Relaxed structures: CuInCl4

One point defect at a time was put into CuInCl4: Cu vacancy; In-on-Cu antisite. The perfect cell has 30 atoms. Its lattice was held, and the atoms relaxed.

CuInCl4 (I-4), relaxed in r2SCAN (VASP):
{"group": "I-4", "cell": {"a": 5.429, "c": 10.841}, "sites": [["Cl", "8g", 0.2436, 0.2509, 0.1217], ["Cu", "2a", 0, 0, 0], ["In", "2d", 0, 0.5, 0.75]]}

CuInCl4 (I-4), relaxed in PBEsol (GPAW):
{"group": "I-4", "cell": {"a": 5.422, "c": 10.713}, "sites": [["Cl", "8g", 0.2422, 0.2502, 0.1208], ["Cu", "2a", 0, 0, 0], ["In", "2d", 0, 0.5, 0.75]]}

CuInCl4 (I-4), relaxed in WC (SIESTA):
{"group": "I-4", "cell": {"a": 5.245, "c": 10.676}, "sites": [["Cl", "8g", 0.2278, 0.7401, 0.3799], ["Cu", "2a", 0, 0, 0], ["In", "2d", 0, 0.5, 0.75]]}

A neutral Cu vacancy in CuInCl4 (I-4), 30-atom cell, spin-polarized, relaxed in r2SCAN (VASP):
{"group": "I-4", "cell": {"a": 12.139, "c": 10.841}, "sites": [["Cl", "8g", 0.0427, 0.8443, 0.6202], ["Cl", "8g", 0.0436, 0.3479, 0.8813], ["Cl", "8g", 0.053, 0.3534, 0.3724], ["Cl", "8g", 0.0579, 0.8503, 0.1266], ["Cl", "8g", 0.2411, 0.2488, 0.1178], ["Cu", "8g", 0.1059, 0.7016, 0.0053], ["In", "2d", 0, 0.5, 0.75], ["In", "8g", 0.0981, 0.1886, 0.258]]}

A neutral Cu vacancy in CuInCl4 (I-4), 30-atom cell, spin-polarized, relaxed in PBEsol (GPAW):
{"group": "I-4", "cell": {"a": 12.124, "c": 10.713}, "sites": [["Cl", "8g", 0.0416, 0.8436, 0.1218], ["Cl", "8g", 0.0451, 0.348, 0.3822], ["Cl", "8g", 0.0543, 0.8493, 0.6234], ["Cl", "8g", 0.0545, 0.3522, 0.8727], ["Cl", "8g", 0.2455, 0.2495, 0.6161], ["Cu", "8g", 0.1036, 0.7013, 0.504], ["In", "2c", 0, 0.5, 0.25], ["In", "8g", 0.1017, 0.189, 0.7562]]}

A neutral Cu vacancy in CuInCl4 (I-4), 30-atom cell, spin-polarized, relaxed in WC (SIESTA):
{"group": "I-4", "cell": {"a": 11.729, "c": 10.676}, "sites": [["Cl", "8g", 0.0357, 0.841, 0.1166], ["Cl", "8g", 0.0456, 0.3579, 0.8739], ["Cl", "8g", 0.0544, 0.3429, 0.3828], ["Cl", "8g", 0.0602, 0.8577, 0.6217], ["Cl", "8g", 0.2437, 0.7496, 0.8815], ["Cu", "8g", 0.1034, 0.7003, 0.5032], ["In", "2c", 0, 0.5, 0.25], ["In", "8g", 0.1001, 0.1876, 0.7579]]}

A neutral In-on-Cu antisite in CuInCl4 (I-4), 30-atom cell, relaxed in r2SCAN (VASP):
{"group": "I-4", "cell": {"a": 12.139, "c": 10.841}, "sites": [["Cl", "8g", 0.0445, 0.3545, 0.3905], ["Cl", "8g", 0.0484, 0.8463, 0.6151], ["Cl", "8g", 0.0495, 0.3481, 0.8668], ["Cl", "8g", 0.0571, 0.8158, 0.1663], ["Cl", "8g", 0.232, 0.7623, 0.9016], ["Cu", "8g", 0.1074, 0.6939, 0.5032], ["In", "2a", 0, 0, 0], ["In", "2c", 0, 0.5, 0.25], ["In", "8g", 0.1126, 0.2107, 0.7255]]}

A neutral In-on-Cu antisite in CuInCl4 (I-4), 30-atom cell, relaxed in PBEsol (GPAW):
{"group": "I-4", "cell": {"a": 12.124, "c": 10.713}, "sites": [["Cl", "8g", 0.0438, 0.3535, 0.3907], ["Cl", "8g", 0.0483, 0.8466, 0.6148], ["Cl", "8g", 0.05, 0.3489, 0.8671], ["Cl", "8g", 0.0567, 0.8154, 0.1633], ["Cl", "8g", 0.233, 0.7614, 0.9035], ["Cu", "8g", 0.1071, 0.6945, 0.5046], ["In", "2a", 0, 0, 0], ["In", "2c", 0, 0.5, 0.25], ["In", "8g", 0.1128, 0.2097, 0.7264]]}

A neutral In-on-Cu antisite in CuInCl4 (I-4), 30-atom cell, relaxed in WC (SIESTA):
{"group": "I-4", "cell": {"a": 11.729, "c": 10.676}, "sites": [["Cl", "8g", 0.0408, 0.3535, 0.8695], ["Cl", "8g", 0.0521, 0.8111, 0.1682], ["Cl", "8g", 0.0531, 0.3505, 0.3944], ["Cl", "8g", 0.0561, 0.8531, 0.6149], ["Cl", "8g", 0.224, 0.7695, 0.9019], ["Cu", "8g", 0.108, 0.6936, 0.502], ["In", "2a", 0, 0, 0], ["In", "2c", 0, 0.5, 0.25], ["In", "8g", 0.1115, 0.2132, 0.7242]]}
